Relaxed structures: R-3 MgTiO3(10-14) on Cmc21 K2S3(100)

2 cells of MgTiO3(10-14) on 1 of K2S3(100), with [20-2-1] along [001]; the film is strained by −1.0% and −2.2% in the plane and +1.3% along its normal. The learned potential PET-MAD placed the film on the substrate, for up to three pairs of terminations. DFT then relaxed up to 6 Å on each side of the interface, with the rest of the substrate held and the rest of the film rigid, and the same atoms of each slab alone.

The interface (20 K, 28 Mg, 84 O, 30 S and 28 Ti atoms), relaxed in r2SCAN+rVV10:
190
Lattice="7.3464 0 0 0 9.8714 0 0 0 51.2" pbc="T T F"
S 6.411 2.922 6.87
S 2.736 6.957 6.868
K 1.833 4.072 8.219
K 5.508 5.798 8.219
S 5.129 2.711 8.472
S 1.448 7.155 8.466
K 0.076 0.631 8.709
K 3.741 9.236 8.722
S 6.176 3.322 10.182
S 2.492 6.549 10.182
S 2.518 1.7 10.439
S 6.189 8.175 10.435
S 1.316 2.064 12.118
K 3.693 4.239 12.108
K 0.023 5.631 12.11
S 4.992 7.804 12.116
K 5.321 1.024 12.15
K 1.644 8.848 12.154
S 2.488 1.582 13.785
S 6.161 8.29 13.785
S 6.161 3.354 14.094
S 2.488 6.518 14.094
K 7.337 0.734 15.758
S 4.983 2.903 15.758
K 1.631 3.902 15.758
K 5.304 5.969 15.758
S 1.31 6.968 15.758
K 3.664 9.138 15.758
S 6.161 3.354 17.421
S 2.488 6.518 17.421
S 2.488 1.582 17.73
S 6.161 8.29 17.73
S 4.914 7.847 19.347
K 5.404 1.038 19.441
S 1.352 2.043 19.426
K 3.678 4.22 19.396
K 0.012 5.619 19.387
K 1.658 8.812 19.394
S 6.175 8.031 21.017
S 2.588 1.589 21.06
S 6.201 3.477 21.393
S 2.51 6.479 21.407
K 0.413 0.174 22.942
S 1.041 6.713 22.863
K 4.068 9.441 22.931
S 5.502 2.752 23.193
K 2.321 3.919 23.266
K 5.229 5.902 23.389
S 1.933 7.789 24.372
S 7.187 2.665 24.461
O 3.659 4.867 25.372
O 3.831 9.761 25.472
O 4.945 7.154 25.933
O 1.19 0.702 26.144
O 4.646 2.201 26.133
O 0.993 5.588 26.162
Ti 2.67 6.191 26.345
Ti 2.896 1.22 26.534
Mg 6.461 1.335 26.479
Mg 6.503 6.232 26.678
Ti 4.237 3.839 26.791
Ti 4.408 8.643 26.78
Mg 0.63 3.81 26.957
Mg 0.789 8.852 27.012
O 2.432 3.005 27.113
O 6.001 4.447 27.196
O 2.555 7.914 27.171
O 6.137 9.392 27.159
O 3.354 5.365 27.905
O 3.433 0.389 28.033
O 7.147 2.291 28.123
O 7.254 7.267 28.15
O 4.594 8.019 28.812
O 4.49 3.14 28.855
O 0.741 4.635 28.889
O 0.806 9.581 28.931
Mg 2.565 3.829 29.152
Ti 6.168 3.801 29.175
Mg 2.642 8.739 29.184
Ti 6.245 8.752 29.184
Ti 0.404 1.371 29.639
Mg 4.041 6.261 29.614
Mg 4.057 1.363 29.671
Ti 0.415 6.28 29.658
O 5.87 0.524 29.932
O 5.858 5.468 29.921
O 2.082 2.057 29.974
O 2.102 6.97 29.976
O 6.787 2.871 30.68
O 6.806 7.803 30.687
O 3.21 4.757 30.876
O 3.224 9.7 30.883
O 0.592 0.668 31.611
O 4.16 2.163 31.621
O 0.592 5.604 31.611
O 4.16 7.099 31.621
Ti 2.281 1.338 31.939
Mg 5.971 1.349 31.927
Ti 2.281 6.274 31.939
Mg 5.971 6.284 31.927
Mg 0.102 3.807 32.388
Ti 3.791 3.818 32.374
Mg 0.102 8.743 32.388
Ti 3.791 8.754 32.374
O 1.914 2.996 32.692
O 5.481 4.488 32.703
O 1.914 7.931 32.692
O 5.481 9.423 32.703
O 2.857 0.397 33.441
O 2.857 5.333 33.441
O 6.607 2.291 33.615
O 6.607 7.227 33.615
O 3.984 3.136 34.353
O 0.206 4.631 34.364
O 3.984 8.072 34.353
O 0.206 9.567 34.364
Mg 2.017 3.817 34.669
Ti 5.674 3.806 34.682
Ti 5.674 8.742 34.682
Mg 2.017 8.752 34.669
Mg 3.494 1.339 35.13
Ti 7.184 1.35 35.116
Mg 3.494 6.275 35.13
Ti 7.184 6.286 35.116
O 5.307 0.528 35.435
O 1.528 2.02 35.446
O 5.307 5.463 35.435
O 1.528 6.955 35.446
O 6.249 2.865 36.184
O 6.249 7.801 36.184
O 2.653 4.759 36.358
O 2.653 9.695 36.358
O 0.03 0.668 37.096
O 3.599 2.163 37.106
O 0.03 5.604 37.096
O 3.599 7.099 37.106
Ti 1.72 1.338 37.425
Mg 5.41 1.349 37.412
Ti 1.72 6.274 37.425
Mg 5.41 6.284 37.412
Ti 3.23 3.818 37.859
Mg 6.887 3.807 37.873
Mg 6.887 8.743 37.873
Ti 3.23 8.754 37.859
O 1.353 2.996 38.177
O 4.92 4.488 38.189
O 1.353 7.931 38.177
O 4.92 9.423 38.189
O 2.296 0.397 38.927
O 2.296 5.333 38.927
O 6.059 2.291 39.107
O 6.059 7.227 39.107
O 3.416 3.113 39.819
O 3.416 8.048 39.819
O 6.991 4.628 39.88
O 6.991 9.563 39.88
Ti 5.102 3.794 40.147
Ti 5.102 8.73 40.147
Mg 1.466 3.819 40.153
Mg 1.466 8.755 40.153
Mg 2.894 1.35 40.626
Ti 6.651 1.358 40.615
Mg 2.894 6.286 40.626
Ti 6.651 6.294 40.615
O 4.725 0.519 40.864
O 0.968 2.039 40.943
O 4.725 5.454 40.864
O 0.968 6.975 40.943
O 5.654 2.847 41.658
O 5.654 7.783 41.658
O 2.13 4.757 41.833
O 2.13 9.693 41.833
O 6.751 0.74 42.642
O 6.751 5.676 42.642
O 3.026 2.164 42.697
O 3.026 7.099 42.697
Mg 4.752 1.212 42.755
Mg 4.752 6.147 42.755
Ti 1.188 1.392 43.021
Ti 1.188 6.328 43.021
Mg 6.372 3.857 43.23
Mg 6.372 8.793 43.23
Ti 2.664 3.936 43.37
Ti 2.664 8.871 43.37
O 0.753 3.005 43.706
O 4.431 4.386 43.687
O 0.753 7.941 43.706
O 4.431 9.322 43.687
O 1.784 0.347 44.347
O 1.784 5.283 44.347

The strained slab of R-3 MgTiO3(10-14) alone (28 Mg, 84 O and 28 Ti atoms), relaxed in r2SCAN+rVV10:
140
Lattice="7.3464 0 0 0 9.8714 0 0 0 32" pbc="T T F"
O 3.734 4.818 6.546
O 3.734 9.753 6.546
O 1.081 0.765 7.217
O 4.764 2.152 7.189
O 1.081 5.701 7.217
O 4.763 7.088 7.189
Ti 2.844 1.216 7.529
Ti 2.844 6.152 7.529
Mg 6.482 1.296 7.666
Mg 6.481 6.231 7.666
Ti 4.316 3.759 7.868
Ti 4.316 8.694 7.869
Mg 0.758 3.942 8.136
Mg 0.758 8.877 8.136
O 2.487 2.996 8.2
O 2.487 7.931 8.2
O 6.1 4.421 8.258
O 6.1 9.357 8.258
O 3.378 0.401 9.067
O 3.378 5.337 9.067
O 7.204 2.308 9.233
O 7.204 7.244 9.233
O 4.535 3.115 9.944
O 4.535 8.052 9.945
O 0.789 4.637 10.029
O 0.788 9.572 10.029
Mg 2.615 3.809 10.28
Ti 6.202 3.801 10.27
Mg 2.615 8.745 10.279
Ti 6.203 8.737 10.271
Mg 4.05 1.342 10.742
Ti 0.409 1.363 10.746
Ti 0.409 6.299 10.746
Mg 4.051 6.278 10.742
O 5.865 0.525 11.015
O 5.865 5.461 11.015
O 2.094 2.045 11.076
O 2.095 6.98 11.076
O 6.796 2.866 11.78
O 6.796 7.802 11.781
O 3.221 4.761 11.98
O 3.221 9.696 11.98
O 0.592 0.666 12.71
O 4.161 2.161 12.72
O 0.592 5.602 12.71
O 4.161 7.096 12.72
Ti 2.281 1.336 13.039
Mg 5.972 1.346 13.026
Ti 2.281 6.271 13.039
Mg 5.972 6.282 13.026
Mg 0.102 3.804 13.487
Ti 3.791 3.815 13.473
Mg 0.102 8.74 13.487
Ti 3.791 8.751 13.473
O 1.915 2.993 13.791
O 5.482 4.485 13.803
O 1.915 7.929 13.791
O 5.482 9.421 13.803
O 2.857 0.395 14.54
O 2.857 5.33 14.54
O 6.607 2.289 14.714
O 6.607 7.224 14.714
O 3.985 3.134 15.453
O 0.207 4.628 15.463
O 3.985 8.069 15.453
O 0.207 9.564 15.463
Mg 2.018 3.814 15.768
Ti 5.674 3.804 15.781
Mg 2.018 8.75 15.768
Ti 5.674 8.739 15.781
Mg 3.495 1.337 16.23
Ti 7.184 1.347 16.215
Mg 3.495 6.272 16.23
Ti 7.184 6.283 16.215
O 5.307 0.525 16.534
O 1.528 2.017 16.545
O 5.307 5.461 16.534
O 1.528 6.953 16.545
O 6.25 2.862 17.283
O 6.25 7.798 17.283
O 2.654 4.757 17.457
O 2.654 9.692 17.457
O 0.031 0.666 18.195
O 3.6 2.161 18.206
O 0.031 5.602 18.195
O 3.6 7.096 18.206
Ti 1.72 1.336 18.524
Mg 5.41 1.346 18.511
Ti 1.72 6.271 18.524
Mg 5.41 6.282 18.511
Ti 3.23 3.815 18.958
Mg 6.887 3.804 18.972
Mg 6.887 8.74 18.972
Ti 3.23 8.751 18.958
O 1.353 2.993 19.276
O 4.921 4.485 19.288
O 1.353 7.929 19.276
O 4.921 9.421 19.288
O 2.296 0.395 20.026
O 2.296 5.33 20.026
O 6.06 2.289 20.206
O 6.06 7.224 20.206
O 3.417 3.11 20.918
O 3.417 8.046 20.918
O 6.992 4.625 20.979
O 6.992 9.561 20.979
Ti 5.102 3.792 21.247
Ti 5.102 8.727 21.247
Mg 1.466 3.816 21.252
Mg 1.466 8.752 21.252
Mg 2.894 1.347 21.725
Ti 6.651 1.355 21.715
Mg 2.894 6.283 21.725
Ti 6.651 6.291 21.715
O 4.726 0.516 21.963
O 0.969 2.037 22.043
O 4.726 5.452 21.963
O 0.969 6.972 22.043
O 5.654 2.845 22.757
O 5.654 7.781 22.757
O 2.13 4.754 22.932
O 2.13 9.69 22.932
O 6.752 0.737 23.741
O 6.752 5.673 23.741
O 3.026 2.161 23.796
O 3.026 7.097 23.796
Mg 4.752 1.209 23.854
Mg 4.752 6.145 23.854
Ti 1.189 1.389 24.12
Ti 1.189 6.325 24.12
Mg 6.373 3.854 24.329
Mg 6.373 8.79 24.329
Ti 2.664 3.933 24.469
Ti 2.664 8.869 24.469
O 0.753 3.002 24.805
O 4.432 4.384 24.786
O 0.753 7.938 24.805
O 4.432 9.319 24.786
O 1.785 0.344 25.446
O 1.785 5.28 25.446
